Relaxed surfaces of Sc7B8O3 (P-6m2)

Miller indices refer to the conventional cell with roughly a = 3.1 Å, c = 22.0 Å. A slab's termination, or an adsorbate's site, needn't be the most stable one. Unless it was free, the lattice is the bulk crystal's, which may come from another functional.

A (0001) slab (8 B, 3 O and 7 Sc atoms), relaxed in r2SCAN with the first 10 atoms held:
18
Lattice="3.1237 0 0 -1.5619 2.7052 0 0 0 35.5817" pbc="T T F"
O 0 1.803 12.226
Sc 0 0 13.572
B 1.562 0.902 15.266
B 0 1.803 15.324
Sc 0 0 17.065
B 0 1.803 18.807
B 1.562 0.902 18.865
Sc 0 0 20.558
O 0 1.803 21.904
Sc 1.562 0.902 23.246
Sc 1.562 0.902 7.432
B 0 1.803 9.118
B 0 0 9.188
Sc 1.562 0.902 10.893
B 0 0 24.886
B 0 1.803 24.958
Sc 1.562 0.902 26.929
O 0 0 27.735

A (0001) slab (16 B, 6 O and 14 Sc atoms), relaxed in r2SCAN:
36
Lattice="3.1237 0 0 0 5.4104 0 0 0 37.0327" pbc="T T F"
O 0 5.389 7.817
Sc 1.562 0.828 8.749
Sc 0 3.692 8.853
B 0 1.806 10.572
B 1.562 2.693 10.592
B 1.562 4.519 10.551
B 0 0.015 10.712
Sc 1.562 0.903 12.327
Sc 0 3.607 12.305
O 0 1.81 13.684
O 1.562 4.506 13.681
Sc 1.562 2.707 15.024
Sc 0 5.405 15.017
B 1.562 0.9 16.719
B 0 3.606 16.714
B 0 1.801 16.772
B 1.562 4.509 16.779
Sc 1.562 2.704 18.515
Sc 0 5.409 18.517
B 1.562 0.901 20.319
B 0 1.804 20.253
B 0 3.605 20.313
B 1.562 4.506 20.26
Sc 0 0.001 22.009
Sc 1.562 2.7 22.015
O 1.562 4.515 23.349
O 0 1.801 23.352
Sc 1.562 0.901 24.728
Sc 0 3.609 24.705
B 1.562 2.72 26.321
B 0 5.399 26.44
B 0 1.814 26.482
B 1.562 4.511 26.461
Sc 1.562 0.987 28.18
Sc 0 3.533 28.284
O 1.562 2.683 29.215
